Relaxed structures from a DFT study of gaseous OsBr3; name: osmium tribromide

They can include metastable forms and fragments. An ion may have rearranged or come apart. Learned potentials proposed many of the starting structures.

The neutral form of OsBr3 (3 Br and 1 Os atoms, quartet), relaxed in ωB97X-D3(BJ):
4
pbc="F F F"
Os -0.171 -0.166 0.079
Br 0.976 -2.189 0.385
Br -2.202 1.004 0.188
Br 1.397 1.351 -0.652

The cation of OsBr3 (3 Br and 1 Os atoms, charge +1, triplet), relaxed in ωB97X-D3(BJ):
4
pbc="F F F"
Os 0 0.001 0
Br 0.6 -2.114 0.463
Br -2.132 0.651 0.285
Br 1.532 1.463 -0.749

The anion of OsBr3 (3 Br and 1 Os atoms, charge -1, quintet), relaxed in ωB97X-D3(BJ):
4
pbc="F F F"
Os 0.001 0.002 0
Br 0.764 -2.228 0.7
Br -2.081 0.93 0.924
Br 1.316 1.297 -1.623
